Relaxed point defects in Sr4GeSiB4O14 (P-4)

Each is one defect in a periodic cell, named by the atoms that it adds and removes. Nearby atoms may have rearranged, and its site needn't be the most stable one. Unless it was free, the lattice is the bulk crystal's, which may come from another functional.

One interstitial O atom (B16Ge4O57Si4Sr16, charge -2), loosely relaxed in r2SCAN:
97
Lattice="-7.3191 -7.3191 0 7.3191 -7.3191 0 0 -7.3191 10.1774" pbc="T T T"
Si -3.631 -10.997 0.03
Ge 0.028 -7.337 0.024
B -4.616 -8.309 0.182
B 2.796 -8.282 0.165
B -2.74 -6.379 0.169
B 4.688 -6.335 0.154
B 0.739 -11.922 0.268
O 3.781 -7.351 0.742
O -1.25 -13.896 0.757
O 3.16 -9.695 0.82
O -5.947 -8.049 0.825
O -3.66 -7.346 0.751
O -3.203 -4.984 0.82
O -4.141 -9.728 0.937
O 4.204 -4.951 0.936
O 1.444 -7.877 0.963
O -1.365 -6.749 0.966
O -1.088 -9.83 1.248
O 1.102 -4.815 1.221
O -1.022 -2.779 1.346
O 0.928 -11.704 1.578
Sr 2.403 -13.41 2.49
Sr -6.109 -9.846 2.46
Sr -1.218 -4.877 2.515
Sr -1.261 -12.102 2.576
Sr 1.204 -9.648 2.617
Sr -2.559 -8.494 2.63
Sr 4.908 -8.549 2.55
Sr 2.58 -6.126 2.598
O -2.738 -6.239 3.838
O -2.541 -13.616 3.936
O -4.793 -8.344 3.91
O 2.754 -8.343 3.885
O 0.629 -5.949 4.122
O -0.576 -16.011 4.169
O 0.588 -13.23 4.18
O -4.93 -11.496 4.195
O 2.345 -11.459 4.23
O 4.965 -10.455 4.223
O -2.375 -10.425 4.229
O -0.624 -8.65 4.169
O 0.006 -3.666 4.338
O -0.013 -10.932 4.388
B 0.957 -11.873 4.945
B -0.97 -9.991 4.942
B 6.379 -10.041 4.926
B 0.979 -4.597 4.892
Ge 0.011 -14.625 5.12
Si -3.663 -10.965 5.116
Si 3.657 -10.959 5.101
Ge 0.012 -7.282 5.137
B 4.55 -13.662 5.216
B 2.7 -15.599 5.282
B -2.697 -13.664 5.311
B 2.775 -8.262 5.266
O 3.661 -14.648 5.82
O -3.647 -14.605 5.874
O 1.428 -7.968 5.936
O -1.434 -6.631 5.909
O -3.108 -12.259 5.972
O 4.152 -12.263 5.973
O -4.201 -9.667 5.968
O 3.169 -9.663 5.996
O 1.375 -15.227 6.084
O -1.359 -14.035 6.089
O -1.013 -17.246 6.295
O -6.257 -12.042 6.252
O 1.027 -11.99 6.315
O -1.062 -9.86 6.306
Sr 6.16 -12.196 7.578
Sr -1.215 -12.108 7.649
Sr 1.259 -17.17 7.658
Sr -2.479 -15.846 7.705
Sr 2.507 -13.417 7.669
Sr 1.139 -9.688 7.661
Sr -4.919 -13.423 7.773
Sr -2.363 -8.419 7.775
O 0.057 -7 8.093
O -4.56 -11.275 8.849
O -4.62 -15.752 8.982
O 2.633 -15.611 8.979
O -2.549 -13.666 8.987
O 4.639 -13.494 8.965
O 0.612 -13.297 9.224
O -2.328 -17.778 9.336
O -0.529 -16.079 9.264
O 2.41 -11.53 9.318
O -2.192 -10.513 9.372
O 0.093 -11.016 9.515
O -0.68 -8.841 9.483
O -0.032 -18.409 9.619
O 1.231 -20.407 9.95
Ge 0.109 -7.265 9.865
B 1.017 -11.96 10.031
B -0.989 -17.347 10.069
Si -3.592 -10.966 10.061
B -0.924 -10.104 10.122

One interstitial O atom (B16Ge4O57Si4Sr16, charge -1, atomic moments summing to 0.9 μB), loosely relaxed in r2SCAN:
97
Lattice="-7.3191 -7.3191 0 7.3191 -7.3191 0 0 -7.3191 10.1774" pbc="T T T"
Si -3.638 -10.994 0.032
Ge 0.025 -7.337 0.029
B 0.718 -11.907 0.193
B -4.606 -8.301 0.192
B 2.771 -8.282 0.177
B -2.728 -6.373 0.176
B 4.661 -6.346 0.156
O 3.752 -7.342 0.744
O -1.272 -13.947 0.813
O 3.16 -9.69 0.835
O -3.66 -7.334 0.756
O -3.188 -4.971 0.829
O -4.15 -9.715 0.929
O -5.94 -8.009 0.891
O 4.214 -4.955 0.92
O 1.43 -7.888 0.974
O -1.366 -6.743 0.97
O -1.077 -9.858 1.244
O 1.093 -4.801 1.219
O -0.994 -2.691 1.288
O 0.97 -11.778 1.497
Sr -6.102 -9.842 2.486
Sr -1.21 -4.841 2.493
Sr 2.468 -13.418 2.568
Sr -1.249 -12.114 2.58
Sr 1.212 -9.69 2.598
Sr -2.531 -8.5 2.627
Sr 4.881 -8.54 2.563
Sr 2.56 -6.128 2.605
O -2.553 -13.618 3.927
O -4.766 -8.341 3.908
O 2.693 -8.339 3.903
O -2.656 -6.256 3.87
O 0.615 -5.939 4.127
O -0.575 -16.01 4.156
O 0.593 -13.24 4.169
O -4.937 -11.495 4.206
O 2.355 -11.473 4.224
O 4.96 -10.45 4.214
O -2.367 -10.432 4.23
O -0.606 -8.668 4.163
O -0.001 -3.662 4.346
O -0.005 -10.948 4.387
B 0.958 -11.895 4.938
B -0.958 -10.001 4.943
B 6.376 -10.027 4.919
B 0.966 -4.595 4.906
Ge 0.012 -14.632 5.115
Si -3.659 -10.969 5.113
Si 3.661 -10.961 5.098
Ge 0.014 -7.291 5.115
B 4.581 -13.675 5.245
B 2.706 -15.597 5.28
B -2.696 -13.672 5.301
B 2.753 -8.259 5.28
O 3.665 -14.644 5.825
O -3.645 -14.616 5.866
O -3.109 -12.264 5.971
O 4.164 -12.266 5.969
O -4.191 -9.67 5.973
O 3.161 -9.67 5.995
O 1.41 -7.941 5.991
O -1.408 -6.683 5.981
O 1.382 -15.231 6.071
O -1.361 -14.036 6.076
O -1.026 -17.218 6.287
O -6.273 -12.038 6.267
O 1.037 -12.019 6.308
O -1.044 -9.869 6.31
Sr 1.242 -17.159 7.644
Sr -1.209 -12.122 7.634
Sr 6.096 -12.117 7.55
Sr 1.199 -9.781 7.63
Sr -2.481 -15.838 7.704
Sr -4.826 -13.393 7.734
Sr 2.504 -13.429 7.677
Sr -2.476 -8.503 7.75
O 0.116 -6.783 8.24
O -4.582 -11.27 8.882
O -4.665 -15.727 8.996
O 2.606 -15.618 8.989
O -2.543 -13.657 8.992
O 4.669 -13.535 8.965
O 0.616 -13.3 9.23
O -2.344 -17.761 9.334
O -0.546 -16.072 9.269
O 2.411 -11.533 9.315
O -0.614 -8.834 9.349
O -2.2 -10.483 9.364
O 0.083 -11.027 9.495
O -0.054 -18.4 9.576
O 1.167 -20.425 9.843
B 1.009 -11.967 10.028
Ge 0.077 -7.325 9.99
B -1.006 -17.334 10.058
Si -3.591 -10.955 10.075
B -0.912 -10.091 10.069

One interstitial Sr atom (B16Ge4O56Si4Sr17, charge +2), loosely relaxed in r2SCAN:
97
Lattice="-7.3191 -7.3191 0 7.3191 -7.3191 0 0 -7.3191 10.1774" pbc="T T T"
B -2.284 -7.016 0.111
B -4.54 -8.458 0.219
B 4.575 -6.297 0.163
Ge -0.076 -0.232 0.2
B 2.602 -8.129 0.33
O 3.639 -7.227 0.738
O 3.034 -9.469 0.769
O -3.38 -7.575 0.8
O -4.257 -9.752 0.874
O -1.151 -6.929 0.893
O 4.182 -4.919 0.876
O -5.764 -7.783 1
O 5.902 -6.645 0.952
O -0.677 -1.961 1.007
O -3.179 -4.422 1.08
O 0.826 -12.152 1.226
O -1.111 -9.938 1.211
O 1.385 -7.805 1.199
O 1.035 -4.658 1.194
Sr -1.207 -4.891 2.417
Sr 1.216 -9.872 2.527
Sr -6.078 -9.808 2.543
Sr -1.32 -12.121 2.57
Sr 4.8 -8.487 2.59
Sr 2.498 -6.067 2.615
Sr -2.468 -8.602 2.723
Sr 2.514 -13.48 2.95
O 2.595 -8.341 3.848
O -2.581 -13.617 3.925
O 2.613 -11.363 3.883
O -2.519 -6.35 3.879
O -4.734 -8.396 3.957
O -0.547 -16.001 4.088
O 0.584 -5.948 4.134
O 5.067 -10.389 4.178
O -0.584 -8.762 4.186
O 0.477 -13.282 4.272
O -4.969 -11.496 4.258
O -2.392 -10.47 4.283
O -0.002 -3.673 4.279
O -0.076 -11.031 4.424
B 6.378 -10.028 4.847
Si 3.718 -10.945 4.94
B 0.913 -4.596 4.876
B -1.005 -10.029 4.98
B 0.503 -12.092 5.088
Ge -0.02 -7.33 5.065
Ge -0.047 -14.742 5.201
Si -3.689 -10.979 5.155
B 2.727 -8.329 5.207
B 2.713 -15.623 5.328
B -2.712 -13.708 5.284
B 4.622 -13.672 5.254
O -3.664 -14.677 5.8
O 3.637 -14.602 5.821
O 4.18 -12.259 5.861
O 3.144 -9.701 5.886
O -3.179 -12.3 6.01
O -4.183 -9.666 6.032
O 1.368 -7.939 5.996
O -1.384 -6.724 6.036
O 1.383 -15.251 6.112
O -1.414 -14.045 6.101
O -0.965 -17.175 6.229
O -6.39 -12.022 6.258
O -1.075 -9.913 6.342
O 0.84 -12.108 6.371
Sr -4.974 -13.449 7.329
Sr 6.022 -12.097 7.516
Sr 1.246 -9.851 7.526
Sr -2.497 -15.911 7.598
Sr 2.463 -13.373 7.646
Sr -2.457 -8.423 7.635
Sr 1.211 -17.186 7.652
Sr -1.343 -12.1 7.742
O -4.361 -11.2 8.869
O -4.683 -15.64 9.031
O 4.667 -13.549 8.963
O -0.374 -8.581 8.966
O -2.465 -13.846 9.051
O -0.599 -16.075 9.24
O 2.093 -15.369 9.16
O 0.536 -13.156 9.223
O 2.364 -11.499 9.25
O 0.396 -20.634 9.341
O -2.418 -17.72 9.286
O 0.04 -10.892 9.441
O -2.146 -10.091 9.401
O -0.15 -18.38 9.477
B -0.778 -9.789 9.838
B -1.058 -17.315 10.021
Ge 0.317 -14.731 10.026
B 0.942 -11.884 10
Si 3.824 -17.951 10.127
Sr -4.639 -13.165 10.125
Si 3.636 -11.004 10.14
B 0.298 -19.471 10.162

One interstitial Sr atom (B16Ge4O56Si4Sr17, charge +1, atomic moments summing to 0.8 μB), loosely relaxed in r2SCAN:
97
Lattice="-7.3191 -7.3191 0 7.3191 -7.3191 0 0 -7.3191 10.1774" pbc="T T T"
B -2.208 -6.988 0.043
B 4.504 -6.281 0.145
B -4.453 -8.503 0.218
B 2.574 -8.165 0.319
Ge -0.05 -14.774 0.432
O -3.229 -7.646 0.703
O 3.578 -7.246 0.703
O 3.016 -9.498 0.759
O -1.091 -6.83 0.84
O -4.176 -9.793 0.876
O 5.738 -6.558 0.903
O 4.09 -4.928 0.869
O -5.526 -7.876 1.026
O -3.269 -4.482 1.089
O 0.853 -12.146 1.222
O -1.104 -9.938 1.208
O 1.361 -7.848 1.194
O 1.077 -4.697 1.156
O -0.874 -2.411 1.213
Sr -1.204 -4.801 2.357
Sr -1.344 -12.111 2.538
Sr 1.216 -9.884 2.531
Sr -6.066 -9.809 2.505
Sr 4.815 -8.477 2.562
Sr 2.485 -6.075 2.599
Sr -2.471 -8.583 2.713
Sr 2.516 -13.466 2.938
O -2.583 -13.6 3.917
O 2.6 -11.359 3.909
O 2.589 -8.342 3.854
O -2.512 -6.324 3.884
O -4.725 -8.384 3.969
O -0.554 -15.993 4.1
O 0.582 -5.93 4.117
O -4.965 -11.484 4.247
O 5.052 -10.366 4.201
O -0.58 -8.738 4.174
O 0.491 -13.256 4.273
O -2.397 -10.44 4.281
O -0.007 -3.656 4.274
O -0.098 -11.014 4.412
B 6.374 -10.017 4.853
B 0.904 -4.583 4.86
Si 3.707 -10.931 4.959
B -1.008 -9.996 4.973
B 0.512 -12.056 5.079
Si -3.693 -10.959 5.148
Ge -0.016 -7.307 5.056
Ge -0.037 -14.722 5.186
B 2.725 -8.324 5.212
B 2.732 -15.617 5.336
B -2.706 -13.701 5.273
B 4.632 -13.661 5.258
O -3.659 -14.667 5.796
O 3.669 -14.613 5.837
O 4.18 -12.247 5.873
O 3.126 -9.687 5.906
O -3.175 -12.279 5.999
O -4.182 -9.659 6.045
O 1.364 -7.912 6
O -1.371 -6.707 6.041
O 1.387 -15.228 6.111
O -1.408 -14.029 6.086
O -0.966 -17.182 6.24
O -6.394 -12.016 6.243
O -1.07 -9.86 6.335
O 0.849 -12.051 6.36
Sr -4.96 -13.413 7.319
Sr 6.037 -12.103 7.54
Sr 1.202 -17.178 7.626
Sr -2.498 -15.901 7.592
Sr 2.453 -13.363 7.61
Sr 1.209 -9.776 7.599
Sr -1.32 -12.062 7.712
Sr -2.421 -8.402 7.721
O 4.577 -13.511 8.927
O -4.43 -11.247 8.878
O -4.62 -15.69 9.007
O -2.427 -13.796 8.994
O 2.061 -15.4 9.144
O -0.624 -16.06 9.239
O 0.573 -13.164 9.172
O 2.366 -11.462 9.188
O -2.387 -17.758 9.266
O -0.432 -8.602 9.267
O 0.403 -20.623 9.351
O 0.029 -10.918 9.444
O -2.188 -10.18 9.381
O -0.109 -18.351 9.475
B -1.047 -17.313 10.017
Ge 0.343 -14.727 9.996
B 0.945 -11.897 9.97
B -0.839 -9.883 9.993
B 0.341 -19.453 10.148
Si 3.778 -18.005 10.125
Sr -4.621 -13.269 10.091
Si 3.638 -11.02 10.101

One interstitial Si atom (B16Ge4O56Si5Sr16, charge +4), loosely relaxed in r2SCAN:
97
Lattice="-7.3191 -7.3191 0 7.3191 -7.3191 0 0 -7.3191 10.1774" pbc="T T T"
B 4.17 -6.231 0.033
B -2.67 -6.332 0.139
B -4.347 -8.37 0.196
B 2.677 -8.32 0.151
O -3.628 -7.345 0.733
O 3.66 -7.317 0.714
O -4.121 -9.662 0.777
O -3.107 -4.972 0.842
O 4.082 -4.969 0.781
O 3.113 -9.686 0.864
O 1.382 -7.916 0.917
O -1.37 -6.713 0.88
O -1.083 -9.823 1.15
O 1.098 -4.812 1.138
O 1.075 -12.014 1.25
O -1.002 -14.231 1.332
O -1.019 -2.639 1.258
O -6.084 -7.786 1.533
Sr -1.34 -11.955 2.414
Sr -1.12 -4.856 2.439
Si 0.013 -14.636 2.512
Sr -5.955 -10.066 2.502
Sr 1.14 -9.794 2.455
Sr 4.646 -8.682 2.589
Sr -2.448 -8.455 2.642
Sr 2.475 -6.191 2.634
Sr 2.73 -13.252 2.652
O -0.426 -15.757 3.638
O 0.448 -13.516 3.639
O -2.604 -13.605 3.824
O -4.671 -8.378 3.837
O 2.539 -8.417 3.941
O -2.495 -6.235 3.939
O -4.95 -11.545 4.228
O -2.357 -10.435 4.201
O -0.592 -8.695 4.18
O 0.613 -5.959 4.181
O 2.343 -11.39 4.3
O -0.002 -10.97 4.347
O 4.974 -10.547 4.294
O -0.011 -3.694 4.363
B -1.003 -9.998 4.924
B 0.997 -4.665 4.936
Ge 0.016 -14.638 5.048
B 1.078 -11.497 5.019
B 6.231 -10.469 5.028
Si -3.647 -10.982 5.083
Ge 0.001 -7.324 5.142
B -2.753 -13.653 5.19
Si 3.663 -10.974 5.237
B -4.527 -8.32 5.199
B 4.658 -13.706 5.3
B 2.683 -8.248 5.296
O 3.681 -14.663 5.791
O -3.659 -14.618 5.793
O -3.109 -12.292 5.926
O -4.183 -9.679 5.938
O 1.366 -15.23 5.956
O -1.349 -14.064 5.956
O 4.174 -12.291 6.047
O 3.158 -9.674 6.084
O 1.392 -7.906 6.092
O -1.375 -6.732 6.096
O -1.049 -17.296 6.26
O -6.28 -12.06 6.303
O 1.037 -11.983 6.253
O -1.055 -9.911 6.294
Sr 1.223 -17.153 7.568
Sr -2.432 -15.816 7.585
Sr 2.437 -13.469 7.585
Sr -1.232 -12.13 7.578
Sr 1.135 -9.797 7.625
Sr -4.823 -13.394 7.666
Sr 6.138 -12.189 7.685
Sr -2.505 -8.526 7.715
O -2.624 -13.644 8.941
O 2.575 -15.687 8.964
O 4.577 -13.55 8.954
O -2.386 -17.754 9.19
O -0.574 -16.016 9.175
O 0.584 -13.254 9.165
O 2.34 -11.469 9.19
O 0.578 -20.559 9.311
O 2.357 -18.824 9.301
O -5.213 -15.525 9.327
O -2.353 -10.444 9.325
O -0.613 -8.69 9.321
O 0.012 -18.282 9.481
O -0.024 -10.994 9.467
B -0.906 -17.288 9.975
B 0.93 -11.961 9.959
Si 3.648 -10.979 10.021
B 0.975 -19.215 10.058
Ge -6.979 -14.775 10.119
Ge 0.02 -14.635 10.126
B -0.975 -10.064 10.061
Si -3.663 -10.982 10.158

One interstitial Si atom (B16Ge4O56Si5Sr16, charge +3, atomic moments summing to 0.8 μB), loosely relaxed in r2SCAN:
97
Lattice="-7.3191 -7.3191 0 7.3191 -7.3191 0 0 -7.3191 10.1774" pbc="T T T"
B 4.157 -6.24 0.038
B -2.666 -6.338 0.141
B -4.346 -8.369 0.19
B 2.677 -8.328 0.161
O -3.618 -7.35 0.737
O 3.653 -7.322 0.728
O -4.131 -9.667 0.787
O -3.105 -4.971 0.835
O 4.076 -4.976 0.785
O 3.123 -9.685 0.876
O 1.377 -7.922 0.928
O -1.367 -6.714 0.892
O -1.079 -9.828 1.142
O 1.116 -11.978 1.207
O 1.096 -4.793 1.153
O -1.009 -14.253 1.295
O -1.036 -2.638 1.251
O -6.1 -7.799 1.493
Sr -1.345 -11.961 2.409
Sr 1.146 -9.81 2.448
Sr -1.121 -4.849 2.443
Si 0.018 -14.608 2.505
Sr 2.732 -13.26 2.626
Sr -5.972 -10.018 2.55
Sr 4.678 -8.652 2.634
Sr 2.472 -6.193 2.649
Sr -2.457 -8.47 2.651
O 0.456 -13.358 3.405
O -0.376 -15.645 3.683
O -2.626 -13.592 3.824
O -4.63 -8.403 3.839
O 2.522 -8.429 3.928
O -2.496 -6.24 3.938
O -4.955 -11.545 4.24
O -2.345 -10.462 4.198
O -0.599 -8.7 4.168
O 0.596 -5.955 4.165
O 2.357 -11.387 4.301
O 4.977 -10.543 4.306
O 0.01 -10.963 4.369
O -0.009 -3.684 4.379
B -1.003 -10.003 4.927
B 0.998 -4.667 4.939
B 1.104 -11.451 5.045
Ge 0.155 -14.368 5.118
Si -3.633 -11.002 5.095
B 6.23 -10.48 5.059
Ge -0.019 -7.32 5.125
B -2.724 -13.697 5.204
B -4.572 -8.346 5.224
B 4.642 -13.72 5.298
Si 3.668 -10.971 5.255
B 2.654 -8.242 5.281
O 3.661 -14.656 5.792
O -3.719 -14.613 5.78
O 1.414 -15.435 5.934
O -3.111 -12.297 5.946
O -1.453 -14.127 5.952
O 4.166 -12.3 6.048
O -4.12 -9.717 5.973
O 3.153 -9.674 6.091
O 1.361 -7.923 6.073
O -1.388 -6.748 6.097
O -1.082 -17.399 6.32
O -6.29 -12.091 6.302
O 1.102 -11.847 6.313
O -1.06 -9.906 6.295
Sr -2.422 -15.819 7.548
Sr 1.227 -17.199 7.557
Sr 2.423 -13.481 7.571
Sr -1.223 -12.145 7.556
Sr -4.812 -13.401 7.657
Sr 6.122 -12.211 7.688
Sr 1.13 -9.778 7.655
Sr -2.53 -8.541 7.703
O -2.615 -13.647 8.946
O 2.566 -15.698 8.976
O 4.548 -13.564 8.952
O -2.395 -17.756 9.202
O -0.581 -16.017 9.172
O 0.591 -13.26 9.179
O 2.332 -11.474 9.201
O 0.587 -20.562 9.285
O 2.371 -18.812 9.277
O -5.166 -15.525 9.295
O -2.354 -10.446 9.321
O -0.608 -8.695 9.302
O 0.003 -18.288 9.461
O -0.033 -11.005 9.469
B 0.992 -19.198 10.031
B -0.913 -17.293 9.965
B 0.93 -11.957 9.971
Si 3.638 -10.982 10.031
Ge -7.022 -14.756 10.12
Ge 0.017 -14.643 10.13
B -0.984 -10.072 10.056
Si -3.663 -10.977 10.162

One interstitial B atom (B17Ge4O56Si4Sr16, charge +3), relaxed in r2SCAN:
97
Lattice="-7.3191 -7.3191 0 7.3191 -7.3191 0 0 -7.3191 10.1774" pbc="T T T"
B -4.166 -8.413 0.054
B 4.166 -6.229 0.054
Ge 0.002 -14.641 0.159
B 2.675 -8.328 0.15
B -2.672 -6.318 0.15
O -3.644 -7.329 0.721
O 3.648 -7.315 0.72
O -4.089 -9.665 0.797
O 4.09 -4.976 0.797
O 3.118 -9.678 0.854
O 1.378 -7.919 0.912
O -1.374 -6.726 0.912
O -3.115 -4.966 0.853
O 1.08 -11.959 1.244
O -1.076 -9.853 1.151
O 1.078 -4.788 1.152
O -1.079 -2.682 1.244
O -1.067 -14.252 1.573
O -6.246 -7.709 1.574
B 0.002 -14.639 2.542
Sr -1.313 -12.008 2.473
Sr -6.004 -9.955 2.475
Sr 1.151 -9.792 2.453
Sr -1.146 -4.854 2.453
Sr 2.636 -13.326 2.606
Sr 4.686 -8.633 2.606
Sr -2.468 -8.471 2.628
Sr 2.469 -6.168 2.629
O -0.386 -15.708 3.513
O 0.392 -13.571 3.513
O -2.679 -13.561 3.84
O -4.637 -8.401 3.841
O 2.536 -8.398 3.933
O -2.532 -6.243 3.935
O -4.963 -11.525 4.231
O -2.354 -10.439 4.231
O -0.595 -8.696 4.171
O 0.598 -5.946 4.173
O 2.345 -11.409 4.287
O 4.975 -10.551 4.288
O 0.007 -10.968 4.364
O -0.007 -3.676 4.366
Ge 0.002 -14.639 4.929
B -1.004 -9.994 4.934
B 1.005 -4.649 4.935
B 1.093 -11.488 5.031
B 6.227 -10.472 5.032
Si -3.659 -10.981 5.099
Ge 0.001 -7.321 5.129
B -2.766 -13.649 5.2
Si 3.66 -10.981 5.224
B -4.549 -8.314 5.201
B 4.638 -13.713 5.293
B 2.683 -8.247 5.291
O 3.667 -14.661 5.806
O -3.663 -14.621 5.807
O 1.344 -15.217 5.904
O -1.342 -14.063 5.903
O -3.127 -12.284 5.958
O 4.171 -12.288 6.049
O -4.19 -9.679 5.959
O 3.152 -9.673 6.05
O 1.384 -7.904 6.081
O -1.381 -6.739 6.081
O -1.067 -17.328 6.274
O -6.277 -12.064 6.304
O 1.067 -11.95 6.273
O -1.042 -9.898 6.303
Sr 1.205 -17.143 7.552
Sr -2.439 -15.814 7.593
Sr 2.441 -13.467 7.592
Sr -1.208 -12.14 7.555
Sr -4.815 -13.43 7.71
Sr 6.148 -12.197 7.672
Sr 1.174 -9.766 7.672
Sr -2.502 -8.528 7.712
O -4.631 -15.706 8.989
O 2.577 -15.685 8.958
O -2.576 -13.601 8.958
O 4.628 -13.571 8.988
O -2.352 -17.79 9.213
O -0.581 -16.022 9.181
O 0.584 -13.257 9.18
O 2.353 -11.491 9.215
O 2.356 -18.829 9.303
O -2.356 -10.449 9.304
O 0.578 -20.616 9.36
O -0.576 -8.663 9.36
O 0.02 -18.293 9.456
O -0.019 -10.986 9.457
B -0.924 -17.32 9.971
B 0.927 -11.959 9.971
Si 3.661 -10.98 10.039
B 0.991 -19.192 10.061
Ge 0.003 -14.639 10.133
B -0.991 -10.089 10.062
Si -3.659 -10.981 10.162

One interstitial B atom (B17Ge4O56Si4Sr16, charge +2, atomic moments summing to 0.8 μB), loosely relaxed in r2SCAN:
97
Lattice="-7.3191 -7.3191 0 7.3191 -7.3191 0 0 -7.3191 10.1774" pbc="T T T"
B -4.138 -8.425 0.011
B 4.154 -6.225 0.025
B 2.672 -8.323 0.147
Ge -7.036 -7.477 0.117
B -2.689 -6.315 0.143
O -3.663 -7.329 0.692
O 3.653 -7.311 0.706
O -4.098 -9.667 0.785
O 3.117 -9.671 0.84
O 4.092 -4.976 0.788
O 1.374 -7.902 0.918
O -1.388 -6.724 0.918
O -3.141 -4.975 0.857
O 1.073 -4.794 1.148
O 1.095 -11.938 1.243
O -1.091 -9.844 1.159
O -1.105 -2.725 1.235
O -0.923 -14.307 1.525
O -6.111 -7.707 1.803
Sr -1.272 -12.062 2.427
Sr 1.152 -9.782 2.447
Sr -1.161 -4.858 2.446
Sr -6.013 -9.959 2.492
B 0.057 -14.64 2.559
Sr 2.641 -13.298 2.632
Sr 4.736 -8.609 2.559
Sr -2.494 -8.466 2.625
Sr 2.479 -6.18 2.633
O -0.395 -15.712 3.563
O 0.388 -13.542 3.575
O -2.671 -13.551 3.844
O -4.608 -8.449 3.887
O 2.554 -8.399 3.923
O -2.534 -6.247 3.942
O -4.963 -11.525 4.237
O -2.36 -10.446 4.218
O -0.612 -8.686 4.156
O 0.603 -5.955 4.167
O 2.338 -11.395 4.291
O 4.973 -10.542 4.28
O 0 -10.955 4.352
O -0.011 -3.694 4.363
B -1.015 -9.993 4.92
B 1.002 -4.658 4.936
Ge -0.001 -14.636 4.951
B 1.078 -11.47 5.031
B 6.229 -10.479 5.028
Si -3.657 -10.979 5.102
Ge -0.01 -7.324 5.125
B -2.764 -13.642 5.205
Si 3.659 -10.969 5.217
B -4.539 -8.327 5.233
B 4.634 -13.706 5.302
B 2.692 -8.25 5.283
O 3.659 -14.65 5.825
O -3.671 -14.61 5.803
O 1.339 -15.223 5.935
O -1.347 -14.052 5.924
O -3.128 -12.28 5.962
O 4.167 -12.28 6.043
O -4.18 -9.692 5.993
O 3.15 -9.662 6.043
O 1.378 -7.909 6.068
O -1.383 -6.732 6.085
O -1.062 -17.352 6.274
O -6.279 -12.077 6.302
O 1.054 -11.911 6.281
O -1.054 -9.884 6.287
Sr 1.204 -17.159 7.565
Sr -2.41 -15.806 7.56
Sr 2.415 -13.449 7.578
Sr -1.223 -12.117 7.563
Sr -4.832 -13.443 7.732
Sr 6.148 -12.211 7.705
Sr 1.155 -9.727 7.698
Sr -2.531 -8.534 7.719
O -4.473 -15.767 8.904
O 4.539 -13.54 8.939
O 2.549 -15.67 8.959
O -2.573 -13.591 8.955
O -2.347 -17.789 9.213
O -0.598 -15.998 9.189
O 0.569 -13.249 9.179
O 2.344 -11.485 9.209
O 2.351 -18.826 9.279
O -2.397 -10.511 9.267
O 0.527 -20.524 9.366
O -0.78 -8.71 9.364
O 0.024 -18.244 9.466
O -0.019 -10.974 9.454
B 0.952 -19.223 10.049
B -0.933 -17.306 9.977
B 0.913 -11.944 9.969
Si 3.658 -10.98 10.026
B -1.021 -10.051 10.034
Ge -0.005 -14.626 10.141
Si -3.682 -10.994 10.151

One interstitial Ge atom (B16Ge5O56Si4Sr16, charge +4), loosely relaxed in r2SCAN:
97
Lattice="-7.3191 -7.3191 0 7.3191 -7.3191 0 0 -7.3191 10.1774" pbc="T T T"
Si 3.661 -10.979 0.007
B -4.18 -8.401 0.061
B 4.181 -6.24 0.061
B 2.66 -8.32 0.153
B -2.658 -6.324 0.154
O -3.63 -7.322 0.724
O 3.633 -7.32 0.723
O -4.077 -9.663 0.798
O 4.078 -4.979 0.798
O 3.102 -9.689 0.88
O 1.369 -7.924 0.91
O -1.365 -6.717 0.91
O -3.101 -4.952 0.878
O -1.092 -9.833 1.156
O 1.093 -4.81 1.157
O -1.164 -14.163 1.295
O 1.023 -12.066 1.253
O -6.152 -7.8 1.293
O -1.02 -2.576 1.253
Sr 1.123 -9.788 2.446
Sr -1.122 -4.85 2.447
Ge 0.003 -14.64 2.543
Sr -1.368 -11.922 2.456
Sr -5.945 -10.043 2.457
Sr 2.718 -13.27 2.632
Sr 4.603 -8.693 2.628
Sr -2.467 -8.449 2.639
Sr 2.47 -6.196 2.64
O -0.479 -15.809 3.788
O -2.574 -13.619 3.832
O 0.481 -13.473 3.79
O -4.744 -8.342 3.832
O 2.515 -8.414 3.929
O -2.512 -6.228 3.928
O -4.95 -11.539 4.207
O -2.368 -10.422 4.207
O -0.601 -8.688 4.175
O 0.603 -5.955 4.176
O 2.342 -11.397 4.286
O 4.977 -10.564 4.287
O 0.002 -10.954 4.362
O -0.001 -3.692 4.361
B -0.998 -9.981 4.931
B 0.998 -4.663 4.932
B 1.082 -11.501 5.025
B 6.239 -10.459 5.022
Ge 0.001 -14.642 5.142
Si -3.659 -10.98 5.079
Ge 0 -7.322 5.138
B -2.754 -13.658 5.201
Si 3.659 -10.981 5.225
B -4.564 -8.303 5.201
B 4.649 -13.705 5.288
B 2.673 -8.257 5.289
O 3.671 -14.66 5.776
O -3.668 -14.62 5.777
O -3.115 -12.287 5.92
O -4.203 -9.673 5.919
O 1.377 -15.228 6.014
O -1.374 -14.052 6.012
O 4.168 -12.29 6.045
O 3.154 -9.67 6.047
O 1.387 -7.911 6.084
O -1.385 -6.732 6.083
O -1.052 -17.297 6.26
O -6.265 -12.063 6.298
O 1.054 -11.978 6.264
O -1.054 -9.898 6.297
Sr 1.221 -17.172 7.58
Sr -2.468 -15.82 7.612
Sr 2.47 -13.458 7.609
Sr -1.222 -12.109 7.58
Sr -4.788 -13.418 7.681
Sr 6.141 -12.175 7.654
Sr 1.182 -9.79 7.653
Sr -2.528 -8.542 7.682
O -4.659 -15.691 9
O 2.579 -15.696 8.964
O -2.576 -13.586 8.965
O 4.66 -13.587 8.999
O 0.591 -20.584 9.248
O -2.348 -17.792 9.215
O -0.589 -16.025 9.178
O 0.59 -13.255 9.178
O 2.351 -11.487 9.217
O -0.589 -8.698 9.247
O 2.354 -18.844 9.344
O -2.351 -10.437 9.342
O 0.021 -18.29 9.486
O -0.019 -10.991 9.487
B -0.934 -17.311 9.974
B 0.936 -11.97 9.974
Si 3.661 -10.98 10.039
B 0.983 -19.204 10.061
Ge 0.002 -14.641 10.124
B -0.982 -10.077 10.061
Ge 0 -7.322 10.114
